Relaxed structures: Pnma SrRuO3(100) on Pnma GdScO3(100)

1 cell of SrRuO3(100) on 1 of GdScO3(100), with [001] along [001]; the film is strained by +0.8% and −2.1% in the plane and +0.7% along its normal. The learned potential PET-MAD placed the film on the substrate, for up to three pairs of terminations. DFT then relaxed up to 6 Å on each side of the interface, with the rest of the substrate held and the rest of the film rigid, and the same atoms of each slab alone.

The interface (14 Gd, 72 O, 10 Ru, 14 Sc and 10 Sr atoms), relaxed in r2SCAN+rVV10:
120
Lattice="5.4513 0 0 0 7.9097 0 0 0 46.08" pbc="T T F"
O 3.458 0.139 6.502
O 3.458 3.818 6.501
O 0.577 1.98 6.948
Gd 2.818 5.934 7.182
Sc 5.276 0.117 7.354
Sc 5.275 3.841 7.354
Gd 2.663 1.981 7.495
O 4.933 5.934 7.52
O 1.576 4.501 8.444
O 1.577 7.364 8.444
O 4.427 0.512 9.098
O 4.426 3.441 9.096
O 2.001 1.978 9.771
Gd 0.15 5.933 9.771
Sc 2.69 0.018 10.123
Sc 2.69 3.937 10.123
O 3.405 5.933 10.365
Gd 5.339 1.978 10.513
O 1.065 4.496 11.276
O 1.067 7.369 11.276
O 3.767 0.512 11.867
O 3.767 3.443 11.867
Gd 2.626 5.932 12.622
O 0.68 1.977 12.681
Sc 0 0 12.98
Sc 0 3.955 12.98
Gd 2.825 1.977 13.338
O 4.771 5.932 13.28
O 1.685 4.467 14.094
O 1.685 7.398 14.094
O 4.41 0.512 14.737
O 4.41 3.443 14.737
Gd 0.1 5.932 15.492
O 2.046 1.977 15.551
Sc 2.726 0 15.851
Sc 2.726 3.955 15.851
Gd 5.352 1.977 16.208
O 3.406 5.932 16.15
O 1.041 4.467 16.964
O 1.041 7.398 16.964
O 3.767 0.512 17.607
O 3.767 3.443 17.607
O 0.68 1.977 18.421
Gd 2.626 5.932 18.363
Sc 0 0 18.721
Sc 0 3.955 18.721
O 4.771 5.932 19.02
Gd 2.825 1.977 19.079
O 1.685 4.467 19.834
O 1.685 7.398 19.834
O 4.412 0.511 20.458
O 4.412 3.443 20.458
Gd 0.112 5.932 21.237
O 2.056 1.977 21.295
Sc 2.737 3.957 21.573
Sc 2.737 7.907 21.573
Gd 5.344 1.977 21.936
O 3.405 5.932 21.9
O 1.083 4.468 22.703
O 1.083 7.395 22.703
O 3.803 0.535 23.278
O 3.803 3.418 23.278
Gd 2.656 5.931 24.121
O 0.633 1.976 24.199
Sc 5.444 3.977 24.402
Sc 5.444 7.886 24.402
O 4.832 5.931 24.603
Gd 2.814 1.977 24.773
O 1.728 4.285 25.541
O 1.728 7.577 25.541
O 4.282 0.372 26.062
O 4.282 3.58 26.062
O 2.4 1.976 27.129
Sr 0.075 5.931 27.053
Ru 2.772 3.975 27.245
Ru 2.772 7.887 27.245
O 3.077 5.931 27.339
Sr 5.426 1.976 27.512
O 1.18 4.175 28.427
O 1.18 7.686 28.427
O 3.893 0.25 28.859
O 3.892 3.701 28.859
Sr 2.708 5.931 29.9
Ru 0.016 3.964 30.029
Ru 0.016 7.897 30.029
O 0.287 1.976 30.058
O 5.199 5.931 30.051
Sr 2.773 1.976 30.237
O 1.572 4.172 31.241
O 1.571 7.689 31.242
O 4.31 0.21 31.635
O 4.31 3.742 31.635
Sr 0.04 5.931 32.707
O 2.446 1.976 32.811
Ru 2.748 3.953 32.831
Ru 2.748 7.908 32.831
O 3.049 5.931 32.852
Sr 0.004 1.976 32.956
O 1.226 4.18 34.061
O 1.226 7.681 34.061
O 3.952 0.225 34.387
O 3.952 3.726 34.387
Sr 2.73 5.931 35.493
O 0.323 1.976 35.597
Ru 0.022 3.953 35.617
O 5.172 5.931 35.637
Ru 0.022 7.908 35.617
Sr 2.766 1.976 35.742
O 1.543 4.18 36.847
O 1.543 7.681 36.847
O 4.269 0.225 37.173
O 4.269 3.726 37.173
Sr 0.04 5.931 38.278
O 2.446 1.976 38.383
Ru 2.748 3.953 38.403
O 3.049 5.931 38.423
Ru 2.748 7.908 38.403
Sr 0.004 1.976 38.527
O 1.226 4.18 39.633
O 1.226 7.681 39.633

The slab of Pnma GdScO3(100) alone (14 Gd, 42 O and 14 Sc atoms), relaxed in r2SCAN+rVV10:
70
Lattice="5.4513 0 0 0 7.9097 0 0 0 32" pbc="T T F"
O 3.458 3.818 6.65
O 3.458 0.139 6.651
O 0.577 1.98 7.096
Gd 2.818 5.934 7.33
Sc 5.276 0.117 7.503
Sc 5.275 3.841 7.502
Gd 2.663 1.981 7.644
O 4.933 5.934 7.668
O 1.576 4.501 8.593
O 1.577 7.364 8.593
O 4.427 0.512 9.246
O 4.426 3.441 9.245
O 2.001 1.978 9.919
Gd 0.15 5.933 9.92
Sc 2.69 0.018 10.271
Sc 2.69 3.937 10.272
O 3.405 5.933 10.514
Gd 5.339 1.978 10.662
O 1.065 4.496 11.425
O 1.067 7.369 11.425
O 3.767 0.512 12.016
O 3.767 3.443 12.016
O 0.68 1.977 12.83
Gd 2.626 5.932 12.771
Sc 0 0 13.129
Sc 0 3.955 13.129
O 4.771 5.932 13.428
Gd 2.825 1.977 13.487
O 1.685 4.467 14.242
O 1.685 7.398 14.242
O 4.41 0.512 14.886
O 4.41 3.443 14.886
Gd 0.1 5.932 15.641
O 2.046 1.977 15.7
Sc 2.726 0 15.999
Sc 2.726 3.955 15.999
O 3.406 5.932 16.299
Gd 5.352 1.977 16.357
O 1.041 4.467 17.113
O 1.041 7.398 17.113
O 3.767 0.512 17.756
O 3.767 3.443 17.756
Gd 2.626 5.932 18.511
O 0.68 1.977 18.57
Sc 0 0 18.869
Sc 0 3.955 18.869
Gd 2.825 1.977 19.227
O 4.771 5.932 19.169
O 1.685 4.467 19.983
O 1.685 7.398 19.983
O 4.393 0.518 20.591
O 4.393 3.436 20.591
Gd 0.113 5.932 21.351
O 2.075 1.977 21.542
Sc 2.76 3.971 21.742
Sc 2.76 7.893 21.742
Gd 5.307 1.977 22.112
O 3.42 5.932 22.068
O 1.035 4.445 22.796
O 1.035 7.419 22.796
O 3.868 0.515 23.436
O 3.868 3.439 23.436
O 0.468 1.977 24.415
Gd 2.755 5.932 24.357
Sc 0.157 4.072 24.541
Sc 0.157 7.792 24.541
Gd 2.624 1.977 24.736
O 4.87 5.932 24.928
O 1.961 4.098 25.404
O 1.961 7.766 25.404

The strained slab of Pnma SrRuO3(100) alone (30 O, 10 Ru and 10 Sr atoms), relaxed in r2SCAN+rVV10:
50
Lattice="5.4513 0 0 0 7.9097 0 0 0 26.88" pbc="T T F"
O 4.211 0.089 6.759
O 4.211 3.861 6.759
Sr 5.278 5.93 7.695
Ru 2.692 0.022 7.769
Ru 2.692 3.928 7.769
O 2.682 5.93 7.797
O 2.393 1.975 7.887
Sr 5.294 1.975 7.981
O 1.055 4.132 9.012
O 1.055 7.728 9.012
O 3.876 0.131 9.547
O 3.876 3.82 9.547
Sr 2.617 5.93 10.412
O 0.21 1.975 10.645
Ru 5.419 3.952 10.66
O 5.173 5.93 10.725
Ru 5.42 7.907 10.66
Sr 2.711 1.975 10.765
O 1.56 4.15 11.856
O 1.56 7.71 11.856
O 4.296 0.212 12.275
O 4.296 3.738 12.275
Sr 0.039 5.93 13.316
O 2.445 1.975 13.42
Ru 2.747 3.953 13.44
Ru 2.747 7.907 13.44
O 3.048 5.93 13.46
Sr 0.003 1.975 13.564
O 1.225 4.18 14.67
O 1.225 7.68 14.67
O 3.951 0.225 14.996
O 3.951 3.726 14.996
Sr 2.728 5.93 16.101
O 0.322 1.975 16.205
Ru 0.021 3.953 16.226
O 5.171 5.93 16.246
Ru 0.021 7.907 16.226
Sr 2.764 1.975 16.35
O 1.542 4.18 17.456
O 1.542 7.68 17.456
O 4.268 0.225 17.781
O 4.268 3.726 17.781
Sr 0.039 5.93 18.887
O 2.445 1.975 18.991
Ru 2.747 3.953 19.012
O 3.048 5.93 19.032
Ru 2.747 7.907 19.012
Sr 0.003 1.975 19.136
O 1.225 4.18 20.241
O 1.225 7.68 20.241

The interface (14 Gd, 72 O, 10 Ru, 14 Sc and 10 Sr atoms), relaxed in r2SCAN+rVV10:
120
Lattice="5.4513 0 0 0 7.9097 0 0 0 48" pbc="T T F"
O 3.458 0.139 7.286
O 3.458 3.818 7.285
O 0.577 1.98 7.731
Gd 2.818 5.934 7.965
Sc 5.276 0.117 8.137
Sc 5.275 3.841 8.137
Gd 2.663 1.981 8.279
O 4.933 5.934 8.303
O 1.576 4.501 9.228
O 1.577 7.364 9.227
O 4.427 0.512 9.881
O 4.426 3.441 9.879
O 2.001 1.978 10.554
Gd 0.15 5.933 10.555
Sc 2.69 0.018 10.906
Sc 2.69 3.937 10.906
O 3.405 5.933 11.148
Gd 5.339 1.978 11.296
O 1.065 4.496 12.059
O 1.067 7.369 12.06
O 3.767 0.512 12.65
O 3.767 3.443 12.65
Gd 2.626 5.932 13.406
O 0.68 1.977 13.464
Sc 0 0 13.764
Sc 0 3.955 13.764
Gd 2.825 1.977 14.122
O 4.771 5.932 14.063
O 1.685 4.467 14.877
O 1.685 7.398 14.877
O 4.41 0.512 15.52
O 4.41 3.443 15.52
O 2.046 1.977 16.334
Gd 0.1 5.932 16.276
Sc 2.726 0 16.634
Sc 2.726 3.955 16.634
O 3.406 5.932 16.933
Gd 5.352 1.977 16.992
O 1.041 4.467 17.747
O 1.041 7.398 17.747
O 3.767 0.512 18.39
O 3.767 3.443 18.39
Gd 2.626 5.932 19.146
O 0.68 1.977 19.204
Sc 0 0 19.504
Sc 0 3.955 19.504
O 4.771 5.932 19.803
Gd 2.825 1.977 19.862
O 1.685 4.467 20.617
O 1.685 7.398 20.617
O 4.413 0.511 21.245
O 4.413 3.444 21.245
Gd 0.113 5.932 22.019
O 2.054 1.977 22.081
Sc 2.738 3.955 22.36
Sc 2.738 7.908 22.36
Gd 5.343 1.977 22.728
O 3.408 5.932 22.689
O 1.082 4.468 23.488
O 1.082 7.395 23.488
O 3.802 0.536 24.069
O 3.802 3.417 24.069
Gd 2.662 5.931 24.905
O 0.633 1.976 24.996
Sc 5.446 3.982 25.193
Sc 5.446 7.88 25.193
O 4.834 5.931 25.405
Gd 2.816 1.976 25.569
O 1.736 4.274 26.325
O 1.736 7.587 26.325
O 4.29 0.353 26.853
O 4.29 3.598 26.854
O 2.442 1.975 27.947
Sr 0.069 5.931 27.894
Ru 2.771 3.988 28.029
Ru 2.771 7.872 28.029
O 3.029 5.931 28.155
Sr 5.421 1.975 28.282
O 1.166 4.071 29.201
O 1.168 7.789 29.202
O 3.878 0.135 29.655
O 3.877 3.816 29.654
Sr 2.726 1.975 30.848
Ru 0.012 3.981 30.813
Sr 2.746 5.93 30.841
O 5.445 5.93 30.785
Ru 0.013 7.877 30.814
O 0.028 1.975 30.868
O 1.602 0.072 32
O 1.598 3.88 32
O 4.325 4.076 32.434
O 4.33 7.787 32.436
Sr 0.033 1.976 33.488
O 3.042 1.976 33.633
Ru 2.74 3.954 33.612
O 2.439 5.931 33.592
Ru 2.74 7.909 33.612
Sr 5.448 5.931 33.737
O 1.219 0.226 34.842
O 1.219 3.727 34.842
O 3.945 4.181 35.168
O 3.945 7.682 35.168
Sr 2.723 1.976 36.273
O 5.165 1.976 36.418
Ru 0.015 3.954 36.398
O 0.316 5.931 36.378
Ru 0.015 7.909 36.398
Sr 2.759 5.931 36.523
O 1.536 0.226 37.628
O 1.536 3.727 37.628
O 4.262 4.181 37.954
O 4.262 7.682 37.954
Sr 0.033 1.976 39.059
O 3.042 1.976 39.204
Ru 2.74 3.954 39.184
O 2.439 5.931 39.163
Ru 2.74 7.909 39.184
Sr 5.448 5.931 39.308
O 1.219 3.727 40.414
O 3.945 7.682 40.739

The strained slab of Pnma SrRuO3(100) alone (30 O, 10 Ru and 10 Sr atoms), relaxed in r2SCAN+rVV10:
50
Lattice="5.4513 0 0 0 7.9097 0 0 0 28" pbc="T T F"
O 4.273 3.942 7.338
O 1.034 7.783 7.29
O 2.8 1.881 8.265
Sr 5.351 1.858 8.331
Ru 2.755 3.85 8.374
Ru 2.475 7.804 8.409
O 2.507 5.827 8.522
Sr 5.373 5.791 8.468
O 1.081 3.678 9.549
O 4.152 7.756 9.657
O 1.461 0.287 9.947
O 3.873 4 10.11
Sr 2.733 1.968 11.145
O 0.248 5.888 11.094
Ru 0.011 3.911 11.21
Ru 0.001 7.86 11.182
O 5.22 1.94 11.305
Sr 2.776 5.944 11.267
O 1.605 3.771 12.413
O 1.494 0.171 12.521
O 4.21 7.632 12.694
O 4.33 4.152 12.811
Sr 0.053 1.956 13.876
O 3.062 1.956 14.02
Ru 2.761 3.934 14
O 2.46 5.911 13.98
Ru 2.761 7.889 14
Sr 0.017 5.911 14.124
O 1.24 0.206 15.23
O 1.24 3.707 15.23
O 3.965 4.161 15.556
O 3.965 7.662 15.556
Sr 2.743 1.956 16.661
O 5.185 1.956 16.806
Ru 0.035 3.934 16.786
O 0.336 5.911 16.765
Ru 0.035 7.889 16.786
Sr 2.779 5.911 16.91
O 1.556 0.206 18.016
O 1.556 3.707 18.016
O 4.282 4.161 18.341
O 4.282 7.662 18.341
Sr 0.053 1.956 19.447
O 3.062 1.956 19.592
Ru 2.761 3.934 19.572
O 2.46 5.911 19.551
Ru 2.761 7.889 19.572
Sr 0.017 5.911 19.696
O 1.24 3.707 20.801
O 3.965 7.662 21.127
